Relaxed surfaces of MoRbPb12S14 (R-3)

Miller indices refer to the conventional cell with roughly a = 11.1 Å, c = 20.4 Å. A slab's termination, or an adsorbate's site, needn't be the most stable one. Unless it was free, the lattice is the bulk crystal's, which may come from another functional.

A (2-1-13) slab (3 Mo, 36 Pb, 3 Rb and 42 S atoms, net moment 7 μB), relaxed in r2SCAN+rVV10 with the first 33 atoms held:
84
Lattice="9.3529 0 0 2.7176 18.1198 0 0 0 28.5614" pbc="T T F"
S 4.541 13.301 11.973
Pb 11.138 13.876 11.998
S 7.848 14.802 12.257
Mo 5.435 15.69 12.298
S 3.022 16.578 12.338
Pb 9.086 17.504 12.597
S 6.329 18.079 12.622
Pb 0.805 1.293 12.909
S 7.323 2.044 13.218
Pb 4.57 3.18 13.293
S 1.782 4.078 13.413
Pb 8.283 4.985 13.507
Pb 2.715 6.814 13.893
S 9.274 7.563 13.949
S 5.497 5.729 14.053
Pb 6.395 8.716 14.14
S 3.742 9.599 14.151
Rb 10.112 10.553 14.451
S 7.129 11.506 14.751
Pb 4.476 12.389 14.762
S 5.373 15.377 14.849
S 10.95 13.543 14.953
Pb 8.155 14.291 15.009
Pb 2.587 16.121 15.395
S 9.088 17.028 15.489
Pb 6.3 17.925 15.608
S 0.83 0.942 15.683
Pb 7.348 1.693 15.993
S 4.541 3.026 16.28
Pb 1.785 3.601 16.305
S 7.848 4.528 16.563
Mo 5.435 5.415 16.604
S 3.022 6.303 16.645
S 4.701 7.103 8.209
S 10.152 8.397 8.208
Pb 6.357 9.435 8.416
S 3.858 10.46 8.352
Pb 10.037 11.634 8.665
S 7.319 12.278 8.915
Mo 2.893 8.376 8.96
Pb 4.556 13.44 9.166
S 11.102 14.192 9.223
Rb 7.366 2.73 9.438
Pb 8.259 15.222 9.473
Pb 2.67 17.117 9.647
S 5.502 15.988 9.846
S 9.287 17.758 9.843
Pb 3.61 0.813 9.955
S 0.999 1.613 9.966
S 4.436 3.533 10.542
Pb 1.758 4.39 10.561
S 8.23 5.521 10.748
Pb 5.456 6.233 10.763
S 2.634 7.185 11.001
Pb 9.202 8.07 11.036
S 6.362 9.12 11.18
Pb 3.572 10.198 11.224
S 10.143 11.176 11.324
Pb 7.347 11.88 11.652
Pb 9.107 7.221 16.873
S 6.334 7.808 17.058
Pb 3.572 9.174 17.15
S 10.103 9.908 17.524
Pb 7.376 11.172 17.61
S 4.528 11.903 17.701
Pb 10.964 13.056 17.701
Pb 5.421 14.867 17.795
S 8.226 13.82 17.951
S 2.692 15.54 18.128
Pb 9.079 16.688 18.269
S 6.404 17.396 18.349
S 7.122 1.356 18.978
Pb 4.536 2.277 18.951
S 1.561 3.392 19.086
S 5.32 4.986 19.062
Rb 0.79 0.305 19.245
Pb 8.141 3.975 19.241
Pb 2.638 5.861 19.427
S 9.187 6.975 19.807
Pb 6.408 7.716 19.88
S 3.555 8.818 20.022
Pb 10.093 9.451 20.171
S 7.081 10.374 20.356
Pb 4.608 11.242 20.392

A (3-1-24) slab (4 Mo, 48 Pb, 4 Rb and 56 S atoms, net moment 12 μB), relaxed in r2SCAN+rVV10 with the first 56 atoms held:
112
Lattice="9.3529 0 0 -3.9176 26.3196 0 0 0 25.5876" pbc="T T F"
S 2.655 17.984 10.915
S 0.83 21.756 11.135
S 6.94 0.882 11.206
S 0.894 2.41 11.24
S 1.024 12.17 11.171
Pb 5.438 16.939 11.25
Pb 3.583 20.622 11.247
Mo 0 0 11.311
Pb 3.65 1.838 11.31
Pb 7.44 3.772 11.306
S -0.935 6.602 11.347
Pb 5.566 7.513 11.291
S 6.556 10.128 11.305
Pb 3.677 11.297 11.305
Rb -1.959 13.16 11.311
Pb 1.758 15.023 11.318
S -1.121 16.192 11.317
Pb -0.13 18.807 11.331
S 6.371 19.717 11.276
Pb -2.005 22.547 11.317
Pb 1.785 24.481 11.313
Pb 1.852 5.698 11.376
Pb -0.002 9.381 11.373
S 4.541 23.91 11.382
S -1.505 25.437 11.416
S 4.606 4.564 11.488
S 4.411 14.149 11.451
S 2.78 8.335 11.708
S 9.291 0.108 13.88
S 7.465 3.88 14.1
S 3.742 20.614 14.136
S 3.653 1.842 14.241
Pb 0.865 2.746 14.212
S 0.305 9.326 14.171
S 3.612 10.854 14.205
Pb -1.198 25.383 14.215
Pb 6.505 0.931 14.296
Pb 4.63 4.672 14.282
S 1.824 6.034 14.347
Pb -0.933 6.606 14.278
Mo 2.718 8.444 14.276
Pb 6.368 10.282 14.275
Pb 0.805 12.216 14.271
Pb 4.57 14.141 14.341
S 1.782 15.046 14.312
Pb -1.07 15.957 14.256
Pb 2.715 17.825 14.338
S -0.079 18.572 14.27
Pb 6.395 19.741 14.27
Rb 0.759 21.604 14.276
Pb 4.476 23.467 14.282
S 1.597 24.636 14.282
S 5.131 7.562 14.381
S -2.224 22.593 14.416
S 7.323 13.008 14.453
S 5.497 16.779 14.673
Rb 4.668 4.657 7.869
S 7.329 13.411 8.235
S 7.689 3.774 8.359
Pb 0.877 12.097 8.42
S 3.568 20.246 8.381
Pb 0.752 21.562 8.398
Pb 6.561 0.933 8.472
S 3.827 1.629 8.537
Pb 0.899 2.888 8.473
Pb -0.918 6.488 8.535
S 5.502 7.698 8.517
S -0.016 9.518 8.462
Pb 6.558 10.303 8.515
S 3.624 11.2 8.513
Pb 4.692 14.106 8.525
S 1.736 15.524 8.505
Pb -0.968 16.01 8.479
S 0.304 18.8 8.474
Pb 6.273 19.724 8.467
S 1.806 24.496 8.53
S 1.733 5.651 8.61
S 5.023 16.962 8.578
Mo 2.628 17.885 8.595
S -2.081 22.388 8.58
Pb 4.527 23.661 8.598
Pb -1.066 25.394 8.593
Pb 2.834 8.49 8.668
S -3.846 26.216 8.831
S 2.646 8.547 16.757
Pb 5.319 26.274 16.919
S 0.985 2.793 16.977
Pb -0.134 9.369 16.995
Pb 3.626 11.102 16.99
S 0.881 12.375 17.007
Mo 5.524 16.878 16.992
S 3.13 17.802 17.009
S 6.568 0.746 17.07
Pb 3.635 1.956 17.052
Pb 1.819 5.556 17.114
S 8.243 6.815 17.05
Pb 5.509 7.511 17.116
S 6.347 10.267 17.058
Pb 1.88 15.039 17.12
S -1.504 15.963 17.114
Pb -0.232 18.753 17.109
S 6.417 19.239 17.083
Pb 3.461 20.657 17.062
S 4.529 23.564 17.074
Pb 1.595 24.461 17.073
S -1.184 25.245 17.125
S 4.382 4.67 17.229
Pb -1.952 13.201 17.189
S 4.585 14.518 17.206
Pb -2.077 22.666 17.167
S 0.824 21.352 17.353
Rb 7.402 3.787 17.718

A (2-1-13) slab (3 Mo, 36 Pb, 3 Rb and 42 S atoms, net moment 9 μB), relaxed in r2SCAN+rVV10 with the first 28 atoms held:
84
Lattice="9.3529 0 0 2.7176 18.1198 0 0 0 28.5326" pbc="T T F"
S 4.541 3.026 12.257
Pb 1.785 3.601 12.282
S 7.848 4.528 12.54
Mo 5.435 5.415 12.581
S 3.022 6.303 12.622
Pb 9.086 7.229 12.88
S 6.329 7.804 12.905
Pb 3.523 9.138 13.193
S 10.041 9.889 13.502
Pb 7.288 11.025 13.577
S 4.5 11.923 13.696
Pb 11.001 12.83 13.791
Pb 5.433 14.659 14.177
S 2.638 15.408 14.232
S 8.215 13.574 14.336
Pb 9.112 16.561 14.423
S 6.459 17.444 14.434
Rb 0.759 0.278 14.734
S 7.129 1.231 15.034
Pb 4.476 2.115 15.045
S 5.373 5.102 15.133
S 1.597 3.268 15.236
Pb 8.155 4.016 15.292
Pb 2.587 5.846 15.678
S 9.088 6.753 15.772
Pb 6.3 7.65 15.892
S 3.547 8.787 15.967
Pb 10.066 9.538 16.276
S 4.633 13.406 8.082
Pb 11.447 14.052 8.082
S 7.761 14.833 8.43
S 3.021 16.497 8.532
Pb 8.873 17.344 8.612
Mo 5.424 15.642 8.728
S 6.255 18.075 8.714
Pb 0.734 1.361 8.902
S 7.296 2.103 9.218
Pb 4.558 3.192 9.463
S 1.756 3.988 9.519
Pb 8.263 4.947 9.742
Rb 10.084 10.552 9.765
Pb 2.653 6.837 9.93
S 5.49 5.714 10.123
S 9.289 7.502 10.141
Pb 6.34 8.692 10.232
S 3.744 9.53 10.216
Pb 4.531 12.238 10.663
S 7.204 11.384 10.846
S 10.982 13.487 10.799
Pb 8.18 14.154 10.979
S 5.385 15.361 11.115
Pb 2.574 16.113 11.331
S 9.081 17.034 11.406
S 0.803 0.921 11.573
Pb 6.304 17.952 11.569
Pb 7.363 1.643 11.861
Pb 4.459 11.369 16.602
S 7.278 10.857 16.729
S 10.587 12.386 16.837
Mo 8.171 13.257 16.9
S 5.758 14.186 17.02
Pb 2.548 15.053 17.128
S 9.087 15.646 17.231
Pb 6.257 17.076 17.544
Pb 7.2 0.968 17.765
S 3.462 17.744 17.787
S 4.507 1.83 17.871
Pb 1.621 2.75 17.972
Pb 5.341 4.525 18.092
S 8.155 3.472 18.19
S 2.642 5.264 18.404
Pb 9.077 6.445 18.559
S 6.434 7.291 18.663
S 9.865 9.116 19.246
Pb 7.235 9.961 19.317
S 4.295 11.119 19.404
S 8.163 13.023 19.411
Pb 10.975 11.768 19.526
Rb 3.496 8.059 19.674
Pb 5.363 13.702 19.786
S 2.52 14.711 20.039
Pb 9.06 15.469 19.953
S 6.188 16.514 20.263
Pb 3.626 17.168 20.416

A (10-11) slab (2 Mo, 24 Pb, 2 Rb and 28 S atoms, net moment 6 μB), relaxed in r2SCAN+rVV10 with the first 28 atoms held:
56
Lattice="9.3529 0 0 -2.7176 8.9494 0 0 0 32.9516" pbc="T T F"
Pb 3.915 5.004 12.311
S 3.856 8.423 12.53
Mo 6.635 2.015 12.921
S 6.697 4.556 13.312
Pb 6.638 7.975 13.531
S -0.305 1.813 13.786
Pb 0.13 4.879 14.176
S 0.079 7.826 14.267
Pb 2.985 1.811 14.748
S 2.982 4.723 15.075
S 5.741 1.678 15.309
Pb 2.958 7.696 15.429
Pb 5.77 4.595 15.971
S 5.611 7.467 16.282
Pb 8.548 1.593 16.67
S -0.83 4.358 17.085
Rb -0.759 7.497 17.281
S 2.03 1.686 17.477
Pb 2.005 4.452 17.892
S 2.224 7.527 18.28
Pb 4.783 1.45 18.591
Pb 4.877 7.298 19.133
S 4.812 4.366 19.253
S 7.571 1.321 19.487
Pb 7.568 4.234 19.814
S -1.597 7.168 20.295
Pb 1.07 1.166 20.386
S 1.505 4.231 20.775
Rb 2 5.468 8.212
Pb -0.668 8.728 8.181
S 2.007 2.35 8.473
S 1.935 8.588 8.818
Pb 4.749 2.438 9.234
S 4.906 5.501 9.674
Pb 4.745 8.325 9.928
S 7.562 2.328 10.591
Pb 7.472 5.157 10.65
S -1.741 8.256 10.677
Pb 0.955 2.277 11.131
S 1.148 5.175 11.421
Pb 1.082 8.047 11.651
S 4.267 2.226 11.938
Pb 1.244 7.078 21.092
S 3.87 1.485 21.278
Mo 3.986 4.065 21.651
S 4.054 6.615 21.97
Pb 6.761 1.204 22.396
S 6.375 3.966 22.41
Pb 6.864 6.934 22.855
S 0.196 0.903 22.962
Pb 0.492 3.846 23.365
S 0.453 6.747 23.736
S 3.103 3.739 23.942
Pb 3.193 0.952 24.05
Pb 3.038 6.852 24.592
S 5.737 0.586 24.84

A (01-12) slab (2 Mo, 24 Pb, 2 Rb and 28 S atoms, net moment 6 μB), relaxed in r2SCAN+rVV10 with the first 30 atoms held:
56
Lattice="9.3529 0 0 0 11.1408 0 0 0 31.8233" pbc="T T F"
S 6.331 10.338 12.248
S 2.224 4.807 12.512
Pb 0.267 9.584 12.845
Pb 4.877 3.997 12.864
S 3.024 9.063 13.09
S 7.756 3.007 13.486
Pb 1.198 2.338 13.827
Pb 5.83 7.944 13.87
S 3.98 1.275 14.1
S 8.665 7.371 14.446
Pb 6.766 0.8 14.89
Pb 2.065 6.352 14.954
S 0.265 0 15.328
S 4.853 5.57 15.411
Pb 7.705 4.77 15.849
Pb 3.052 10.36 15.785
S 5.806 9.34 16.293
S 1.138 4.295 16.64
Pb 3.92 3.232 16.912
Pb 8.64 8.767 16.869
S 6.715 2.564 17.253
S 2.094 7.648 17.649
Pb 0.24 1.574 17.875
Pb 4.85 7.127 17.895
S 2.894 0.763 18.227
S 8.14 6.373 18.491
Rb 5.876 0 18.872
Mo 1.2 5.57 18.872
S 3.613 4.768 19.253
S 8.859 10.378 19.517
Pb 4.787 0.79 8.272
S 7.294 0.041 8.472
Pb 1.1 10.572 9.157
S 3.774 9.87 9.698
Pb 6.692 8.824 9.878
S 0.093 8.393 10.228
S 4.806 2.017 10.669
Pb 7.435 1.383 10.959
Pb 3.064 7.076 11.034
S 5.608 6.352 11.358
S 1.517 0.805 11.483
Rb 8.656 5.465 11.489
Mo 3.883 11.139 11.886
Pb 2.078 9.543 19.759
Pb 6.851 4.006 19.861
S 0.293 3.573 20.13
S 5.043 8.477 20.305
Pb 7.759 8.004 20.721
Pb 3.144 2.431 20.906
S 1.234 6.846 21.034
S 5.803 1.909 21.414
Pb 4.051 6.362 21.737
S 6.777 5.507 22.325
Pb 0.359 4.809 22.536
S 3.083 3.932 23.193
Pb 5.685 3.356 23.604

A (02-21) slab (3 Mo, 36 Pb, 3 Rb and 42 S atoms, net moment 9 μB), relaxed in r2SCAN+rVV10 with the first 41 atoms held:
84
Lattice="11.1408 0 0 -5.5704 13.9556 0 0 0 31.1967" pbc="T T F"
Pb -1.574 5.536 12.248
S 2.564 0.284 12.272
S 4.768 3.97 12.445
Pb 0.781 9.018 12.644
S 6.846 6.933 12.866
Pb 3.197 12.381 12.906
Rb 0 1.821 13.251
Pb 2.374 5.217 13.596
S -1.275 10.666 13.637
Pb 4.789 8.581 13.858
S 0.803 13.628 14.058
S 8.577 3.359 14.231
Pb -3.997 12.062 14.255
S 0 6.836 14.439
Pb 4.013 1.424 14.611
Pb 6.371 4.92 14.948
S 2.078 10.345 14.99
Pb -2.338 8.396 15.269
S 4.807 13.521 15.306
S 1.8 3.054 15.517
Mo 0 11.732 15.598
S 3.77 6.455 15.68
Pb 7.909 1.113 15.928
S 6.334 9.944 15.89
Pb -0.8 4.589 16.249
S -2.078 13.119 16.207
Pb 1.557 8.084 16.585
S 5.57 2.673 16.758
Pb 3.997 11.403 16.942
S 8.134 6.15 16.966
S -0.803 9.836 17.139
Pb 0.781 0.928 17.339
Pb 3.197 4.292 17.6
S 1.275 12.799 17.56
Rb 5.57 7.687 17.945
S 9.866 2.576 18.331
Pb -3.197 11.083 18.291
Pb 4.789 0.491 18.552
S 0.803 5.539 18.752
Pb 7.144 3.972 18.949
S 3.007 9.225 18.925
Pb 6.445 3.336 8.279
S 4.368 4.788 9.015
Pb 2.284 13.275 9.193
S 6.43 7.703 9.454
S 5.722 1.015 9.621
S -2.389 11.367 9.594
Pb 1.518 6.274 9.668
Pb 4.372 9.332 9.864
Pb -4.411 12.868 10.331
S 7.61 4.424 10.417
Pb 3.247 2.71 10.529
S -0.64 7.652 10.668
S 1.737 11.182 10.827
Mo 5.602 5.862 10.922
S 9.277 0.504 11.065
Pb -3.041 9.123 11.076
S 0.882 4.218 11.189
S 3.463 7.291 11.46
Pb -0.773 12.573 11.458
Pb 7.11 2.119 11.929
S 5.605 10.791 11.917
Pb -1.542 7.356 19.205
S 5.553 12.663 19.369
Pb 0.757 10.862 19.653
S 2.1 2.219 19.788
Pb 8.649 0.395 20.018
S 4.7 5.317 20.053
S 7.416 8.985 20.121
Mo -0.04 3.651 20.277
S -1.705 12.259 20.523
S 6.203 1.84 20.613
Pb 2.297 6.82 20.654
S 9.097 5.092 20.779
Pb 4.441 10.545 20.858
Pb 1.167 0.2 21.382
Pb 3.988 3.309 21.535
S -0.149 8.495 21.6
S 2.401 12.093 21.582
S 10.229 1.804 21.741
Pb -2.33 10.087 22.02
S 1.194 4.72 22.201
Pb -0.886 6.187 22.907
Rb 0.039 13.646 22.912
